Relaxed structures: Pm-3m HoMg(100) on P-6m2 TaN(10-11)

4 cells of HoMg(100) on 5 of TaN(10-11), with [001] along [10-1-2]; the film is strained by +2.0% and −2.7% in the plane and +0.5% along its normal. The learned potential PET-MAD placed the film on the substrate, for up to three pairs of terminations. DFT then relaxed up to 6 Å on each side of the interface, with the rest of the substrate held and the rest of the film rigid, and the same atoms of each slab alone.

The interface (16 Ho, 16 Mg, 35 N and 35 Ta atoms), relaxed in r2SCAN+rVV10:
102
Lattice="0 7.6785 0 -7.3263 3.8392 0 0 0 40.32" pbc="T T F"
N -2.931 2.987 6.531
N -0.001 2.987 6.531
N -4.396 6.826 6.531
N -1.466 6.826 6.531
N -5.862 10.665 6.531
Ta -1.46 1.493 6.778
Ta -5.856 5.332 6.778
Ta -2.926 5.332 6.778
Ta -7.321 9.171 6.778
Ta -4.391 9.171 6.778
N 0.001 0.914 8.356
N -4.395 4.753 8.356
N -1.465 4.753 8.356
N -5.861 8.592 8.356
N -2.93 8.592 8.356
Ta -5.86 3.109 8.655
Ta -2.929 3.108 8.655
Ta -7.325 6.948 8.655
Ta -4.394 6.948 8.655
Ta -1.464 6.948 8.655
N -4.396 2.589 10.277
N -1.465 2.589 10.277
N -5.861 6.428 10.277
N -2.93 6.428 10.277
N 0 6.428 10.277
Ta -7.325 4.801 10.563
Ta -4.395 4.801 10.563
Ta -1.464 4.801 10.563
Ta -5.86 8.641 10.563
Ta -2.93 8.641 10.563
N -5.861 4.285 12.147
N -2.93 4.285 12.147
N 0 4.285 12.147
N -4.396 8.125 12.147
N -1.465 8.125 12.147
Ta -4.396 2.646 12.464
Ta -1.465 2.646 12.464
Ta -5.861 6.485 12.464
Ta -2.93 6.485 12.464
Ta 0 6.485 12.464
N -2.932 2.124 14.047
N 0.001 2.125 14.049
N -4.394 5.968 14.059
N -1.468 5.969 14.063
N -5.866 9.806 14.052
Ta -5.858 4.329 14.366
Ta -2.929 4.332 14.369
Ta -0.006 4.331 14.368
Ta -4.398 8.164 14.368
Ta -1.465 8.162 14.368
N -4.395 3.813 15.937
N -1.467 3.811 15.935
N -5.866 7.652 15.95
N -2.933 7.655 15.978
N 0 7.654 15.965
Ta -2.932 2.14 16.259
Ta -7.315 5.991 16.27
Ta -4.383 6.024 16.31
Ta -1.473 6.029 16.328
Ta -5.879 9.847 16.284
N -1.44 1.656 17.86
N -5.814 5.543 17.863
N -2.921 5.557 17.945
N -0.042 5.553 17.887
N -4.451 9.354 17.862
Ta -4.311 3.804 18.089
Ta -1.518 3.776 18.087
Ta -5.989 7.704 18.135
Ta -7.218 3.9 18.19
Ta -2.969 7.765 18.229
Ho -1.251 5.837 20.142
Ho -5.011 5.774 20.225
Ho -4.765 9.493 20.345
Ho -1.331 1.776 20.392
Mg -6.731 3.761 22.108
Mg -6.798 7.697 22.109
Mg -3.07 3.912 22.158
Mg -3.086 7.526 22.185
Ho -1.272 1.885 24.034
Ho -4.971 5.733 24.027
Ho -4.89 9.565 24.024
Ho -1.233 5.742 24.053
Mg -6.755 3.816 25.917
Mg -3.092 3.816 25.917
Mg -6.755 7.655 25.917
Mg -3.092 7.655 25.917
Ho -1.26 1.896 27.808
Ho -4.923 5.735 27.808
Ho -1.26 5.735 27.808
Ho -4.923 9.574 27.808
Mg -6.753 3.815 29.709
Mg -3.09 3.815 29.709
Mg -6.753 7.654 29.709
Mg -3.09 7.654 29.709
Ho -1.262 1.895 31.643
Ho -4.925 5.735 31.643
Ho -1.262 5.735 31.643
Ho -4.925 9.574 31.643
Mg -6.755 3.815 33.626
Mg -3.092 3.815 33.626
Mg -6.755 7.654 33.626
Mg -3.092 7.654 33.626

The strained slab of Pm-3m HoMg(100) alone (16 Ho and 16 Mg atoms), relaxed in r2SCAN+rVV10:
32
Lattice="0 7.6785 0 -7.3263 3.8392 0 0 0 26.88" pbc="T T F"
Ho -1.277 1.947 6.906
Ho -4.94 5.787 6.906
Ho -1.277 5.787 6.906
Ho -4.94 9.626 6.906
Mg -6.771 3.867 8.699
Mg -3.108 3.867 8.699
Mg -6.771 7.706 8.699
Mg -3.108 7.706 8.699
Ho -1.277 1.947 10.546
Ho -4.94 5.786 10.546
Ho -1.277 5.786 10.546
Ho -4.94 9.626 10.546
Mg -6.771 3.866 12.444
Mg -3.108 3.866 12.444
Mg -6.771 7.706 12.444
Mg -3.108 7.706 12.444
Ho -1.276 1.947 14.335
Ho -4.94 5.786 14.335
Ho -1.276 5.786 14.335
Ho -4.94 9.625 14.335
Mg -6.77 3.866 16.236
Mg -3.107 3.866 16.236
Mg -6.77 7.705 16.236
Mg -3.107 7.705 16.236
Ho -1.278 1.946 18.171
Ho -4.941 5.785 18.171
Ho -1.278 5.785 18.171
Ho -4.941 9.625 18.171
Mg -6.771 3.866 20.153
Mg -3.108 3.866 20.153
Mg -6.771 7.705 20.153
Mg -3.108 7.705 20.153

The interface (16 Ho, 16 Mg, 35 N and 35 Ta atoms), relaxed in r2SCAN+rVV10:
102
Lattice="0 7.6785 0 -7.3263 3.8392 0 0 0 40.32" pbc="T T F"
N -2.931 2.987 6.797
N -0.001 2.987 6.797
N -4.396 6.826 6.797
N -1.466 6.826 6.797
N -5.862 10.665 6.797
Ta -1.46 1.493 7.043
Ta -5.856 5.332 7.043
Ta -2.926 5.332 7.043
Ta -7.321 9.171 7.043
Ta -4.391 9.171 7.043
N 0.001 0.914 8.622
N -4.395 4.753 8.622
N -1.465 4.753 8.622
N -5.861 8.592 8.622
N -2.93 8.592 8.622
Ta -5.86 3.109 8.921
Ta -2.929 3.108 8.921
Ta -7.325 6.948 8.921
Ta -4.394 6.948 8.921
Ta -1.464 6.948 8.921
N -4.396 2.589 10.542
N -1.465 2.589 10.542
N -5.861 6.428 10.542
N -2.93 6.428 10.542
N 0 6.428 10.542
Ta -7.325 4.801 10.829
Ta -4.395 4.801 10.829
Ta -1.464 4.801 10.829
Ta -5.86 8.641 10.829
Ta -2.93 8.641 10.829
N -5.861 4.285 12.413
N -2.93 4.285 12.413
N 0 4.285 12.413
N -4.396 8.125 12.413
N -1.465 8.125 12.413
Ta -4.396 2.646 12.73
Ta -1.465 2.646 12.73
Ta -5.861 6.485 12.73
Ta -2.93 6.485 12.73
Ta 0 6.485 12.73
N -2.931 2.123 14.323
N -7.325 5.966 14.323
N -4.396 5.97 14.32
N -1.466 5.969 14.32
N -5.864 9.805 14.322
Ta -5.861 4.327 14.631
Ta -2.931 4.323 14.627
Ta 0 4.327 14.631
Ta -4.397 8.17 14.635
Ta -1.463 8.17 14.635
N -4.394 3.81 16.214
N -1.471 3.81 16.216
N -5.871 7.661 16.235
N -2.929 7.656 16.248
N -7.317 11.5 16.234
Ta -4.393 6.018 16.541
Ta -1.468 6.017 16.541
Ta -2.93 2.151 16.556
Ta -7.318 6.01 16.555
Ta -5.87 9.846 16.554
N -2.933 5.532 17.996
N -1.444 1.684 18.116
N -0.048 5.549 18.087
N -5.814 5.55 18.081
N -4.417 9.361 18.118
Ta -4.345 3.844 18.403
Ta -1.525 3.847 18.407
Ta -7.251 3.883 18.454
Ta -5.932 7.724 18.458
Ta -2.928 7.674 18.499
Mg -4.994 5.805 20.34
Mg -0.804 5.795 20.339
Mg -1.17 1.823 20.4
Mg -4.649 9.5 20.402
Ho -2.909 3.898 21.993
Ho -2.897 7.531 22.094
Ho -6.491 3.794 22.16
Ho -6.643 7.628 22.163
Mg -1.136 1.859 23.914
Mg -4.674 9.536 23.913
Mg -4.738 5.736 23.966
Mg -1.06 5.734 23.966
Ho -6.565 3.798 25.808
Ho -2.902 3.798 25.808
Ho -6.565 7.637 25.808
Ho -2.902 7.637 25.808
Mg -1.07 1.878 27.699
Mg -4.733 5.718 27.699
Mg -1.07 5.718 27.699
Mg -4.733 9.557 27.699
Ho -6.571 3.8 29.625
Ho -2.907 3.8 29.625
Ho -6.571 7.639 29.625
Ho -2.907 7.639 29.625
Mg -1.071 1.881 31.548
Mg -4.734 5.721 31.548
Mg -1.071 5.72 31.548
Mg -4.734 9.56 31.548
Ho -6.567 3.8 33.414
Ho -2.904 3.8 33.414
Ho -6.567 7.639 33.414
Ho -2.904 7.639 33.414

The strained slab of Pm-3m HoMg(100) alone (16 Ho and 16 Mg atoms), relaxed in r2SCAN+rVV10:
32
Lattice="0 7.6785 0 -7.3263 3.8392 0 0 0 26.88" pbc="T T F"
Mg -1.074 1.906 6.747
Mg -4.733 5.748 6.747
Mg -1.074 5.747 6.747
Mg -4.734 9.584 6.746
Ho -6.566 3.826 8.761
Ho -2.905 3.827 8.764
Ho -6.567 7.666 8.76
Ho -2.904 7.666 8.763
Mg -1.072 1.907 10.669
Mg -4.737 5.747 10.67
Mg -1.072 5.746 10.669
Mg -4.737 9.585 10.67
Ho -6.568 3.827 12.553
Ho -2.905 3.827 12.553
Ho -6.568 7.666 12.553
Ho -2.905 7.666 12.553
Mg -1.073 1.907 14.444
Mg -4.737 5.746 14.444
Mg -1.073 5.746 14.444
Mg -4.737 9.585 14.444
Ho -6.574 3.828 16.37
Ho -2.911 3.828 16.37
Ho -6.574 7.668 16.37
Ho -2.911 7.667 16.37
Mg -1.074 1.91 18.293
Mg -4.737 5.749 18.293
Mg -1.074 5.749 18.293
Mg -4.737 9.588 18.293
Ho -6.571 3.829 20.159
Ho -2.908 3.829 20.159
Ho -6.571 7.668 20.159
Ho -2.908 7.668 20.159
